Relaxed structures from a DFT study of an adlayer of CHC on Mo(111)

They can include metastable forms and reference structures, such as a clean host or a free molecule. Learned potentials proposed many of the starting structures, and made any amorphous part.

A slab (C12H6Mo84), relaxed in rev-vdW-DF2 with the first 42 atoms held:
102
Lattice="11.7814 0 0 -5.8907 10.203 0 0 0 27.5" pbc="T T F"
Mo 9.257 0.486 6
Mo 1.683 1.943 6
Mo 5.891 3.401 6
Mo -1.683 4.859 6
Mo 2.525 6.316 6
Mo 6.732 7.774 6
Mo -0.841 9.231 6
Mo 6.732 0.972 6.909
Mo -0.841 2.429 6.909
Mo 3.366 3.887 6.909
Mo 7.574 5.344 6.909
Mo 0 6.802 6.909
Mo 4.208 8.26 6.909
Mo -3.366 9.717 6.909
Mo 0 0 7.818
Mo 4.208 1.458 7.818
Mo 8.415 2.915 7.818
Mo 0.842 4.373 7.818
Mo 5.049 5.83 7.818
Mo -2.525 7.288 7.818
Mo 1.683 8.745 7.818
Mo 9.257 0.486 8.727
Mo 1.683 1.943 8.727
Mo 5.891 3.401 8.727
Mo -1.683 4.859 8.727
Mo 2.525 6.316 8.727
Mo 6.732 7.774 8.727
Mo -0.841 9.231 8.727
Mo 6.732 0.972 9.636
Mo -0.841 2.429 9.636
Mo 3.366 3.887 9.636
Mo 7.574 5.344 9.636
Mo 0 6.802 9.636
Mo 4.208 8.26 9.636
Mo -3.366 9.717 9.636
Mo 0 0 10.545
Mo 4.208 1.458 10.545
Mo 8.415 2.915 10.545
Mo 0.842 4.373 10.545
Mo 5.049 5.83 10.545
Mo -2.525 7.288 10.545
Mo 1.683 8.745 10.545
Mo 9.262 0.484 11.467
Mo 1.682 1.946 11.46
Mo 5.897 3.387 11.456
Mo -1.671 4.851 11.483
Mo 2.523 6.317 11.467
Mo 6.729 7.763 11.458
Mo -0.842 9.223 11.463
Mo 6.742 0.965 12.388
Mo -0.823 2.403 12.407
Mo 3.352 3.888 12.391
Mo 7.566 5.331 12.374
Mo 0.008 6.801 12.4
Mo 4.208 8.248 12.398
Mo -3.374 9.701 12.384
Mo 4.195 1.455 13.291
Mo 8.421 2.921 13.313
Mo 0.842 4.381 13.333
Mo 5.057 5.819 13.291
Mo -2.559 7.287 13.294
Mo 1.674 8.767 13.31
Mo -5.88 10.193 13.294
Mo 9.307 0.423 14.224
Mo 1.69 1.899 14.22
Mo 5.881 3.362 14.2
Mo 2.549 6.331 14.233
Mo 6.699 7.733 14.216
Mo -0.843 9.167 14.23
Mo -1.665 4.807 14.272
Mo 7.67 5.359 15.034
Mo 6.742 0.996 15.054
Mo -0.848 2.475 15.095
Mo 3.396 3.917 15.069
Mo -0.124 6.751 15.052
Mo 4.209 8.236 15.074
Mo -3.356 9.702 15.057
Mo 4.168 1.41 15.88
Mo 8.352 2.832 15.887
Mo 0.977 4.37 15.902
Mo 5.122 5.72 15.879
Mo -2.651 7.258 15.864
Mo 1.644 8.766 15.922
Mo 5.935 10.106 15.88
C 6.543 4.019 16.234
C 1.588 6.508 16.231
C -0.281 9.87 16.236
C 8.445 0.571 16.253
C 2.285 2.562 16.26
C -4.494 8.394 16.29
C 9.756 1.135 16.446
C 0.916 2.141 16.426
C 5.181 3.577 16.442
C 2.94 6.995 16.452
C 5.94 7.916 16.458
C -1.622 9.459 16.475
H 0.728 1.504 17.347
H 10.29 0.79 17.378
H 4.962 2.984 17.376
H 3.458 6.62 17.375
H 5.745 7.334 17.409
H -1.838 8.837 17.387

A slab (C14H7Mo84), relaxed in rev-vdW-DF2 with the first 42 atoms held:
105
Lattice="11.7814 0 0 -5.8907 10.203 0 0 0 27.5" pbc="T T F"
Mo 9.257 0.486 6
Mo 1.683 1.943 6
Mo 5.891 3.401 6
Mo -1.683 4.859 6
Mo 2.525 6.316 6
Mo 6.732 7.774 6
Mo -0.841 9.231 6
Mo 6.732 0.972 6.909
Mo -0.841 2.429 6.909
Mo 3.366 3.887 6.909
Mo 7.574 5.344 6.909
Mo 0 6.802 6.909
Mo 4.208 8.26 6.909
Mo -3.366 9.717 6.909
Mo 0 0 7.818
Mo 4.208 1.458 7.818
Mo 8.415 2.915 7.818
Mo 0.842 4.373 7.818
Mo 5.049 5.83 7.818
Mo -2.525 7.288 7.818
Mo 1.683 8.745 7.818
Mo 9.257 0.486 8.727
Mo 1.683 1.943 8.727
Mo 5.891 3.401 8.727
Mo -1.683 4.859 8.727
Mo 2.525 6.316 8.727
Mo 6.732 7.774 8.727
Mo -0.841 9.231 8.727
Mo 6.732 0.972 9.636
Mo -0.841 2.429 9.636
Mo 3.366 3.887 9.636
Mo 7.574 5.344 9.636
Mo 0 6.802 9.636
Mo 4.208 8.26 9.636
Mo -3.366 9.717 9.636
Mo 0 0 10.545
Mo 4.208 1.458 10.545
Mo 8.415 2.915 10.545
Mo 0.842 4.373 10.545
Mo 5.049 5.83 10.545
Mo -2.525 7.288 10.545
Mo 1.683 8.745 10.545
Mo 9.258 0.483 11.463
Mo 1.684 1.941 11.464
Mo 5.892 3.399 11.463
Mo -1.682 4.856 11.463
Mo 2.526 6.314 11.463
Mo 6.733 7.771 11.463
Mo -0.84 9.229 11.463
Mo 6.73 0.962 12.391
Mo -0.844 2.42 12.391
Mo 3.364 3.877 12.391
Mo 7.572 5.335 12.391
Mo -0.002 6.792 12.391
Mo 4.205 8.25 12.391
Mo -3.368 9.708 12.391
Mo 11.774 0.004 13.299
Mo 4.2 1.461 13.299
Mo 8.407 2.919 13.299
Mo 0.834 4.376 13.299
Mo 5.041 5.834 13.299
Mo -2.532 7.292 13.299
Mo 1.675 8.749 13.299
Mo 9.266 0.445 14.223
Mo 1.692 1.903 14.223
Mo 5.9 3.36 14.223
Mo -1.674 4.817 14.223
Mo 2.534 6.275 14.223
Mo 6.742 7.733 14.223
Mo -0.832 9.19 14.223
Mo 6.756 0.98 15.059
Mo -0.818 2.437 15.059
Mo 3.39 3.895 15.059
Mo 7.597 5.353 15.059
Mo 0.024 6.811 15.059
Mo 4.231 8.268 15.059
Mo -3.343 9.726 15.059
Mo 4.197 1.402 15.903
Mo 8.404 2.86 15.903
Mo 0.831 4.318 15.903
Mo 5.039 5.776 15.903
Mo -2.535 7.233 15.903
Mo 1.673 8.691 15.903
Mo 5.881 10.148 15.903
C 9.835 1.132 16.256
C 2.262 2.59 16.256
C 6.47 4.047 16.256
C -1.104 5.504 16.256
C 3.104 6.962 16.256
C -4.47 8.419 16.256
C -0.262 9.877 16.256
C 8.491 0.677 16.469
C 0.918 2.135 16.469
C 5.126 3.593 16.469
C -2.448 5.05 16.468
C 1.76 6.508 16.468
C 5.967 7.965 16.469
C -1.606 9.422 16.468
H 8.282 0.087 17.407
H 0.709 1.544 17.407
H 4.916 3.002 17.406
H 9.124 4.459 17.406
H 1.55 5.916 17.406
H 5.758 7.374 17.406
H -1.815 8.831 17.406

A slab (C14H7Mo84), relaxed in rev-vdW-DF2 with the first 42 atoms held:
105
Lattice="11.7814 0 0 -5.8907 10.203 0 0 0 27.5" pbc="T T F"
Mo 9.257 0.486 6
Mo 1.683 1.943 6
Mo 5.891 3.401 6
Mo -1.683 4.859 6
Mo 2.525 6.316 6
Mo 6.732 7.774 6
Mo -0.841 9.231 6
Mo 6.732 0.972 6.909
Mo -0.841 2.429 6.909
Mo 3.366 3.887 6.909
Mo 7.574 5.344 6.909
Mo 0 6.802 6.909
Mo 4.208 8.26 6.909
Mo -3.366 9.717 6.909
Mo 0 0 7.818
Mo 4.208 1.458 7.818
Mo 8.415 2.915 7.818
Mo 0.842 4.373 7.818
Mo 5.049 5.83 7.818
Mo -2.525 7.288 7.818
Mo 1.683 8.745 7.818
Mo 9.257 0.486 8.727
Mo 1.683 1.943 8.727
Mo 5.891 3.401 8.727
Mo -1.683 4.859 8.727
Mo 2.525 6.316 8.727
Mo 6.732 7.774 8.727
Mo -0.841 9.231 8.727
Mo 6.732 0.972 9.636
Mo -0.841 2.429 9.636
Mo 3.366 3.887 9.636
Mo 7.574 5.344 9.636
Mo 0 6.802 9.636
Mo 4.208 8.26 9.636
Mo -3.366 9.717 9.636
Mo 0 0 10.545
Mo 4.208 1.458 10.545
Mo 8.415 2.915 10.545
Mo 0.842 4.373 10.545
Mo 5.049 5.83 10.545
Mo -2.525 7.288 10.545
Mo 1.683 8.745 10.545
Mo 9.263 0.479 11.467
Mo 1.683 1.939 11.46
Mo 5.888 3.397 11.462
Mo -1.682 4.85 11.47
Mo 2.523 6.321 11.471
Mo 6.734 7.766 11.46
Mo -0.834 9.227 11.464
Mo 6.731 0.968 12.387
Mo -0.836 2.419 12.397
Mo 3.353 3.882 12.393
Mo 7.567 5.327 12.392
Mo 0.003 6.79 12.392
Mo 4.213 8.248 12.392
Mo -3.36 9.703 12.384
Mo 4.186 1.453 13.296
Mo 8.399 2.912 13.31
Mo 0.823 4.369 13.302
Mo 5.043 5.84 13.303
Mo -2.533 7.284 13.292
Mo 1.692 8.77 13.317
Mo -5.874 10.198 13.295
Mo 9.289 0.448 14.203
Mo 1.686 1.913 14.207
Mo 5.865 3.368 14.205
Mo -1.677 4.806 14.228
Mo 2.535 6.285 14.248
Mo 6.758 7.717 14.211
Mo -0.822 9.175 14.231
Mo 0.021 6.796 15.037
Mo 6.727 1.007 15.065
Mo -0.834 2.386 15.067
Mo 3.365 3.902 15.069
Mo 7.599 5.344 15.069
Mo 4.276 8.285 15.063
Mo -3.357 9.711 15.063
Mo 4.169 1.398 15.901
Mo 8.373 2.85 15.904
Mo 0.809 4.306 15.904
Mo 5.033 5.775 15.906
Mo -2.528 7.222 15.904
Mo 1.711 8.797 15.935
Mo -5.804 10.077 15.902
C 8.442 0.611 16.246
C 2.227 2.584 16.248
C 6.454 4.032 16.242
C -0.281 9.874 16.246
C -1.097 5.491 16.258
C 3.103 7.03 16.258
C -4.419 8.328 16.279
C 9.755 1.159 16.483
C 0.888 2.104 16.467
C 5.108 3.585 16.455
C -2.453 5.059 16.487
C 1.754 6.582 16.455
C 5.998 7.918 16.476
C -1.618 9.414 16.462
H 0.719 1.512 17.415
H 4.904 2.972 17.384
H 9.121 4.49 17.433
H 1.54 5.98 17.382
H 5.758 7.353 17.422
H -1.825 8.816 17.397
H 10.24 0.876 17.453

A slab (C14H7Mo84), relaxed in rev-vdW-DF2 with the first 42 atoms held:
105
Lattice="11.7814 0 0 -5.8907 10.203 0 0 0 27.5" pbc="T T F"
Mo 9.257 0.486 6
Mo 1.683 1.943 6
Mo 5.891 3.401 6
Mo -1.683 4.859 6
Mo 2.525 6.316 6
Mo 6.732 7.774 6
Mo -0.841 9.231 6
Mo 6.732 0.972 6.909
Mo -0.841 2.429 6.909
Mo 3.366 3.887 6.909
Mo 7.574 5.344 6.909
Mo 0 6.802 6.909
Mo 4.208 8.26 6.909
Mo -3.366 9.717 6.909
Mo 0 0 7.818
Mo 4.208 1.458 7.818
Mo 8.415 2.915 7.818
Mo 0.842 4.373 7.818
Mo 5.049 5.83 7.818
Mo -2.525 7.288 7.818
Mo 1.683 8.745 7.818
Mo 9.257 0.486 8.727
Mo 1.683 1.943 8.727
Mo 5.891 3.401 8.727
Mo -1.683 4.859 8.727
Mo 2.525 6.316 8.727
Mo 6.732 7.774 8.727
Mo -0.841 9.231 8.727
Mo 6.732 0.972 9.636
Mo -0.841 2.429 9.636
Mo 3.366 3.887 9.636
Mo 7.574 5.344 9.636
Mo 0 6.802 9.636
Mo 4.208 8.26 9.636
Mo -3.366 9.717 9.636
Mo 0 0 10.545
Mo 4.208 1.458 10.545
Mo 8.415 2.915 10.545
Mo 0.842 4.373 10.545
Mo 5.049 5.83 10.545
Mo -2.525 7.288 10.545
Mo 1.683 8.745 10.545
Mo 9.263 0.481 11.46
Mo 1.683 1.938 11.464
Mo 5.891 3.395 11.465
Mo -1.688 4.862 11.468
Mo 2.526 6.305 11.469
Mo 6.735 7.779 11.472
Mo -0.836 9.216 11.46
Mo 6.745 0.963 12.389
Mo -0.848 2.432 12.391
Mo 3.368 3.868 12.398
Mo 7.566 5.336 12.394
Mo 0.005 6.784 12.39
Mo 4.217 8.245 12.388
Mo -3.364 9.715 12.39
Mo -0.007 0.02 13.316
Mo 4.217 1.446 13.29
Mo 8.385 2.906 13.296
Mo 0.827 4.376 13.315
Mo 5.029 5.823 13.296
Mo -2.518 7.316 13.32
Mo 1.695 8.737 13.293
Mo 9.272 0.451 14.21
Mo 1.699 1.914 14.204
Mo 5.893 3.355 14.217
Mo -1.704 4.833 14.227
Mo 2.546 6.252 14.217
Mo 6.75 7.737 14.249
Mo -0.803 9.195 14.168
Mo 7.568 5.349 15.044
Mo 4.205 8.251 15.047
Mo 6.737 0.911 15.086
Mo -0.875 2.469 15.075
Mo 3.374 3.852 15.069
Mo 0.06 6.827 15.072
Mo -3.307 9.766 15.086
Mo 0.004 0.047 15.926
Mo 4.282 1.339 15.893
Mo 8.357 2.849 15.903
Mo 0.798 4.316 15.905
Mo 5.026 5.766 15.904
Mo -2.496 7.323 15.927
Mo 1.757 8.626 15.898
C 9.786 1.123 16.238
C 0.84 2.07 16.248
C 6.439 4.037 16.249
C -1.116 5.547 16.242
C -4.495 8.497 16.242
C 3.145 6.878 16.277
C -1.587 9.293 16.254
C 2.17 2.583 16.442
C -2.469 5.106 16.437
C 5.95 8.028 16.446
C 8.455 0.653 16.485
C 5.085 3.586 16.483
C 1.774 6.482 16.498
C -0.291 9.859 16.546
H 8.292 0.077 17.441
H 2.684 2.251 17.389
H 4.907 3.017 17.438
H 9.102 4.477 17.353
H 5.747 7.419 17.373
H 1.537 5.945 17.455
H 0.142 9.648 17.554

A slab (C14H7Mo84), relaxed in rev-vdW-DF2 with the first 42 atoms held:
105
Lattice="11.7814 0 0 -5.8907 10.203 0 0 0 27.5" pbc="T T F"
Mo 9.257 0.486 6
Mo 1.683 1.943 6
Mo 5.891 3.401 6
Mo -1.683 4.859 6
Mo 2.525 6.316 6
Mo 6.732 7.774 6
Mo -0.841 9.231 6
Mo 6.732 0.972 6.909
Mo -0.841 2.429 6.909
Mo 3.366 3.887 6.909
Mo 7.574 5.344 6.909
Mo 0 6.802 6.909
Mo 4.208 8.26 6.909
Mo -3.366 9.717 6.909
Mo 0 0 7.818
Mo 4.208 1.458 7.818
Mo 8.415 2.915 7.818
Mo 0.842 4.373 7.818
Mo 5.049 5.83 7.818
Mo -2.525 7.288 7.818
Mo 1.683 8.745 7.818
Mo 9.257 0.486 8.727
Mo 1.683 1.943 8.727
Mo 5.891 3.401 8.727
Mo -1.683 4.859 8.727
Mo 2.525 6.316 8.727
Mo 6.732 7.774 8.727
Mo -0.841 9.231 8.727
Mo 6.732 0.972 9.636
Mo -0.841 2.429 9.636
Mo 3.366 3.887 9.636
Mo 7.574 5.344 9.636
Mo 0 6.802 9.636
Mo 4.208 8.26 9.636
Mo -3.366 9.717 9.636
Mo 0 0 10.545
Mo 4.208 1.458 10.545
Mo 8.415 2.915 10.545
Mo 0.842 4.373 10.545
Mo 5.049 5.83 10.545
Mo -2.525 7.288 10.545
Mo 1.683 8.745 10.545
Mo 9.263 0.478 11.471
Mo 1.679 1.949 11.469
Mo 5.889 3.39 11.459
Mo -1.675 4.849 11.473
Mo 2.527 6.315 11.47
Mo 6.734 7.765 11.457
Mo -0.839 9.226 11.463
Mo 6.728 0.963 12.39
Mo -0.833 2.414 12.401
Mo 3.359 3.882 12.393
Mo 7.575 5.325 12.383
Mo 0.005 6.8 12.391
Mo 4.221 8.249 12.395
Mo -3.37 9.709 12.386
Mo 4.186 1.461 13.3
Mo 8.399 2.905 13.303
Mo 0.839 4.399 13.327
Mo 5.07 5.829 13.294
Mo -2.546 7.278 13.291
Mo 1.683 8.765 13.314
Mo -5.883 10.192 13.299
Mo 9.28 0.429 14.219
Mo 1.686 1.927 14.234
Mo 5.882 3.355 14.192
Mo -1.67 4.788 14.234
Mo 2.561 6.298 14.217
Mo 6.749 7.727 14.199
Mo -0.854 9.181 14.216
Mo -0.833 2.381 15.045
Mo 6.718 1.002 15.074
Mo 3.413 3.925 15.075
Mo 7.587 5.327 15.066
Mo -0.02 6.825 15.066
Mo 4.25 8.233 15.066
Mo -3.381 9.724 15.069
Mo 4.158 1.405 15.903
Mo 8.381 2.833 15.904
Mo 0.857 4.428 15.938
Mo 5.136 5.707 15.904
Mo -2.565 7.222 15.904
Mo 1.669 8.784 15.925
Mo 5.941 10.073 15.895
C 2.224 2.665 16.25
C -1.128 5.49 16.248
C 1.697 6.532 16.23
C -0.304 9.865 16.235
C 8.434 0.615 16.257
C 6.506 3.944 16.265
C -4.457 8.339 16.27
C 9.762 1.139 16.473
C 0.88 2.19 16.453
C 5.14 3.544 16.467
C -2.474 5.051 16.481
C 3.028 7.026 16.465
C 5.965 7.898 16.471
C -1.642 9.413 16.454
H 10.258 0.838 17.436
H 0.704 1.59 17.392
H 4.905 2.965 17.408
H 9.1 4.48 17.426
H 3.521 6.683 17.416
H 5.765 7.334 17.43
H -1.845 8.806 17.386

A slab (C16H8Mo84), relaxed in rev-vdW-DF2 with the first 42 atoms held:
108
Lattice="11.7814 0 0 -5.8907 10.203 0 0 0 27.5" pbc="T T F"
Mo 9.257 0.486 6
Mo 1.683 1.943 6
Mo 5.891 3.401 6
Mo -1.683 4.859 6
Mo 2.525 6.316 6
Mo 6.732 7.774 6
Mo -0.841 9.231 6
Mo 6.732 0.972 6.909
Mo -0.841 2.429 6.909
Mo 3.366 3.887 6.909
Mo 7.574 5.344 6.909
Mo 0 6.802 6.909
Mo 4.208 8.26 6.909
Mo -3.366 9.717 6.909
Mo 0 0 7.818
Mo 4.208 1.458 7.818
Mo 8.415 2.915 7.818
Mo 0.842 4.373 7.818
Mo 5.049 5.83 7.818
Mo -2.525 7.288 7.818
Mo 1.683 8.745 7.818
Mo 9.257 0.486 8.727
Mo 1.683 1.943 8.727
Mo 5.891 3.401 8.727
Mo -1.683 4.859 8.727
Mo 2.525 6.316 8.727
Mo 6.732 7.774 8.727
Mo -0.841 9.231 8.727
Mo 6.732 0.972 9.636
Mo -0.841 2.429 9.636
Mo 3.366 3.887 9.636
Mo 7.574 5.344 9.636
Mo 0 6.802 9.636
Mo 4.208 8.26 9.636
Mo -3.366 9.717 9.636
Mo 0 0 10.545
Mo 4.208 1.458 10.545
Mo 8.415 2.915 10.545
Mo 0.842 4.373 10.545
Mo 5.049 5.83 10.545
Mo -2.525 7.288 10.545
Mo 1.683 8.745 10.545
Mo 9.271 0.487 11.469
Mo 1.678 1.944 11.468
Mo 5.891 3.401 11.468
Mo -1.682 4.85 11.476
Mo 2.525 6.314 11.472
Mo 6.737 7.773 11.46
Mo -0.838 9.229 11.46
Mo -0.844 2.416 12.339
Mo 6.73 0.966 12.376
Mo 3.354 3.878 12.394
Mo 7.568 5.328 12.39
Mo 0.013 6.794 12.39
Mo 4.213 8.243 12.408
Mo -3.367 9.72 12.403
Mo 0.018 0.003 13.305
Mo 4.186 1.467 13.297
Mo 8.428 2.905 13.321
Mo 0.815 4.355 13.326
Mo 5.048 5.836 13.294
Mo -2.525 7.29 13.284
Mo 1.693 8.765 13.296
Mo 9.279 0.49 14.214
Mo 5.887 3.356 14.232
Mo -1.662 4.844 14.234
Mo 2.534 6.286 14.246
Mo 6.752 7.722 14.233
Mo -0.836 9.19 14.212
Mo 1.637 1.972 14.254
Mo 6.733 0.987 15.024
Mo -0.844 2.416 15.037
Mo 7.612 5.314 15.041
Mo 0.039 6.806 15.031
Mo 3.388 3.897 15.054
Mo 4.244 8.292 15.1
Mo -3.348 9.77 15.107
Mo 4.171 1.35 15.931
Mo 5.032 5.783 15.901
Mo -2.545 7.288 15.879
Mo 1.743 8.78 15.933
Mo 5.956 10.078 15.874
Mo 8.455 2.854 15.988
Mo 0.781 4.404 16.078
C 8.431 0.709 16.232
C 2.234 2.662 16.261
C 6.465 4.05 16.256
C -1.144 5.583 16.254
C 3.113 6.925 16.257
C -4.429 8.322 16.272
C -0.223 9.829 16.254
C -1.556 9.367 16.447
C 1.939 1.291 16.489
C 5.131 3.577 16.465
C -2.501 5.167 16.513
C 1.756 6.559 16.469
C 6.003 7.894 16.477
C 3.549 9.948 16.521
C -0.431 3.206 17.032
C 10.289 2.427 17.231
H 1.393 1.028 17.434
H 4.934 2.982 17.401
H 1.521 5.964 17.414
H 5.788 7.317 17.425
H -1.776 8.785 17.392
H -2.716 4.705 17.501
H 4.061 9.987 17.508
H 10.107 1.769 18.089

A slab (C16H8Mo84), relaxed in rev-vdW-DF2 with the first 42 atoms held:
108
Lattice="11.7814 0 0 -5.8907 10.203 0 0 0 27.5" pbc="T T F"
Mo 9.257 0.486 6
Mo 1.683 1.943 6
Mo 5.891 3.401 6
Mo -1.683 4.859 6
Mo 2.525 6.316 6
Mo 6.732 7.774 6
Mo -0.841 9.231 6
Mo 6.732 0.972 6.909
Mo -0.841 2.429 6.909
Mo 3.366 3.887 6.909
Mo 7.574 5.344 6.909
Mo 0 6.802 6.909
Mo 4.208 8.26 6.909
Mo -3.366 9.717 6.909
Mo 0 0 7.818
Mo 4.208 1.458 7.818
Mo 8.415 2.915 7.818
Mo 0.842 4.373 7.818
Mo 5.049 5.83 7.818
Mo -2.525 7.288 7.818
Mo 1.683 8.745 7.818
Mo 9.257 0.486 8.727
Mo 1.683 1.943 8.727
Mo 5.891 3.401 8.727
Mo -1.683 4.859 8.727
Mo 2.525 6.316 8.727
Mo 6.732 7.774 8.727
Mo -0.841 9.231 8.727
Mo 6.732 0.972 9.636
Mo -0.841 2.429 9.636
Mo 3.366 3.887 9.636
Mo 7.574 5.344 9.636
Mo 0 6.802 9.636
Mo 4.208 8.26 9.636
Mo -3.366 9.717 9.636
Mo 0 0 10.545
Mo 4.208 1.458 10.545
Mo 8.415 2.915 10.545
Mo 0.842 4.373 10.545
Mo 5.049 5.83 10.545
Mo -2.525 7.288 10.545
Mo 1.683 8.745 10.545
Mo 9.273 0.482 11.469
Mo 1.677 1.951 11.472
Mo 5.89 3.395 11.464
Mo -1.679 4.848 11.474
Mo 2.527 6.312 11.476
Mo 6.736 7.771 11.456
Mo -0.841 9.227 11.461
Mo -0.841 2.416 12.341
Mo 6.73 0.959 12.374
Mo 3.359 3.877 12.398
Mo 7.574 5.326 12.38
Mo 0.015 6.798 12.381
Mo 4.22 8.246 12.414
Mo -3.374 9.723 12.402
Mo 4.183 1.469 13.298
Mo 8.429 2.897 13.314
Mo 0.825 4.376 13.338
Mo 5.067 5.83 13.294
Mo -2.538 7.283 13.282
Mo 1.689 8.761 13.3
Mo -5.881 10.199 13.307
Mo 9.278 0.48 14.226
Mo 5.898 3.332 14.221
Mo -1.666 4.827 14.227
Mo 2.561 6.301 14.227
Mo 6.749 7.739 14.221
Mo -0.855 9.193 14.205
Mo 1.629 1.984 14.268
Mo 6.732 0.974 15.025
Mo -0.839 2.403 15.043
Mo 7.587 5.309 15.035
Mo 0.01 6.823 15.033
Mo 3.417 3.921 15.069
Mo 4.218 8.248 15.125
Mo -3.37 9.775 15.111
Mo 4.147 1.361 15.926
Mo 5.147 5.7 15.886
Mo -2.573 7.28 15.879
Mo 1.74 8.753 15.944
Mo 5.942 10.079 15.871
Mo 8.461 2.852 15.987
Mo 0.791 4.472 16.082
C 8.422 0.722 16.236
C -1.164 5.578 16.229
C -0.245 9.842 16.244
C 2.22 2.703 16.258
C 6.529 3.939 16.277
C 1.696 6.49 16.279
C -4.458 8.322 16.266
C -1.571 9.364 16.435
C 1.948 1.325 16.501
C 5.168 3.52 16.464
C -2.514 5.143 16.474
C 3.035 6.944 16.459
C 5.975 7.875 16.477
C 3.544 9.956 16.489
C -0.403 3.236 17.034
C 10.355 2.404 17.216
H 1.406 1.057 17.443
H 4.941 2.953 17.411
H 3.531 6.627 17.416
H 5.8 7.289 17.43
H -1.782 8.765 17.374
H 9.056 4.647 17.452
H 4.087 10.003 17.461
H 10.13 1.785 18.092

A slab (C16H8Mo84), relaxed in rev-vdW-DF2 with the first 42 atoms held:
108
Lattice="11.7814 0 0 -5.8907 10.203 0 0 0 27.5" pbc="T T F"
Mo 9.257 0.486 6
Mo 1.683 1.943 6
Mo 5.891 3.401 6
Mo -1.683 4.859 6
Mo 2.525 6.316 6
Mo 6.732 7.774 6
Mo -0.841 9.231 6
Mo 6.732 0.972 6.909
Mo -0.841 2.429 6.909
Mo 3.366 3.887 6.909
Mo 7.574 5.344 6.909
Mo 0 6.802 6.909
Mo 4.208 8.26 6.909
Mo -3.366 9.717 6.909
Mo 0 0 7.818
Mo 4.208 1.458 7.818
Mo 8.415 2.915 7.818
Mo 0.842 4.373 7.818
Mo 5.049 5.83 7.818
Mo -2.525 7.288 7.818
Mo 1.683 8.745 7.818
Mo 9.257 0.486 8.727
Mo 1.683 1.943 8.727
Mo 5.891 3.401 8.727
Mo -1.683 4.859 8.727
Mo 2.525 6.316 8.727
Mo 6.732 7.774 8.727
Mo -0.841 9.231 8.727
Mo 6.732 0.972 9.636
Mo -0.841 2.429 9.636
Mo 3.366 3.887 9.636
Mo 7.574 5.344 9.636
Mo 0 6.802 9.636
Mo 4.208 8.26 9.636
Mo -3.366 9.717 9.636
Mo 0 0 10.545
Mo 4.208 1.458 10.545
Mo 8.415 2.915 10.545
Mo 0.842 4.373 10.545
Mo 5.049 5.83 10.545
Mo -2.525 7.288 10.545
Mo 1.683 8.745 10.545
Mo 9.267 0.479 11.467
Mo 1.675 1.941 11.478
Mo 5.891 3.403 11.465
Mo -1.678 4.858 11.466
Mo 2.522 6.313 11.464
Mo 6.741 7.774 11.461
Mo -0.846 9.225 11.461
Mo -0.843 2.425 12.317
Mo 6.722 0.955 12.372
Mo 3.366 3.888 12.384
Mo 7.574 5.327 12.389
Mo 0.009 6.797 12.433
Mo 4.221 8.235 12.401
Mo -3.383 9.708 12.394
Mo 4.191 1.467 13.291
Mo 8.432 2.901 13.298
Mo 0.825 4.357 13.324
Mo 5.055 5.845 13.286
Mo -2.511 7.285 13.289
Mo 1.7 8.743 13.306
Mo 5.893 10.192 13.327
Mo 9.279 0.468 14.148
Mo 1.642 1.958 14.241
Mo 5.908 3.362 14.233
Mo -1.664 4.829 14.241
Mo 2.559 6.279 14.245
Mo 6.748 7.707 14.246
Mo -0.912 9.237 14.242
Mo 6.773 0.971 15.028
Mo -0.839 2.386 15
Mo 3.4 3.883 15.036
Mo 7.621 5.354 15.057
Mo 0.057 6.836 15.124
Mo 4.235 8.34 15.132
Mo -3.406 9.768 15.063
Mo 4.219 1.449 15.872
Mo 8.393 2.816 15.903
Mo 5.06 5.782 15.892
Mo -2.529 7.264 15.865
Mo 1.706 8.767 15.95
Mo 11.685 0.008 16.059
Mo 0.813 4.356 16.05
C 8.523 0.696 16.247
C 2.291 2.588 16.243
C -0.334 9.959 16.243
C 6.5 4.048 16.261
C -1.131 5.519 16.257
C 3.192 6.879 16.258
C -4.438 8.396 16.258
C 5.169 3.566 16.441
C 1.845 6.473 16.436
C -0.579 8.571 16.422
C 2.087 1.195 16.543
C -2.461 5.065 16.5
C 6.012 7.944 16.474
C 3.505 9.842 16.698
C -0.159 2.942 16.977
C -0.807 1.786 17.195
H -1.174 8.284 17.341
H 4.966 2.941 17.363
H 9.128 4.479 17.437
H 1.628 5.868 17.379
H 5.803 7.324 17.397
H 1.64 0.946 17.531
H 3.699 9.693 17.778
H 10.288 1.585 18.028
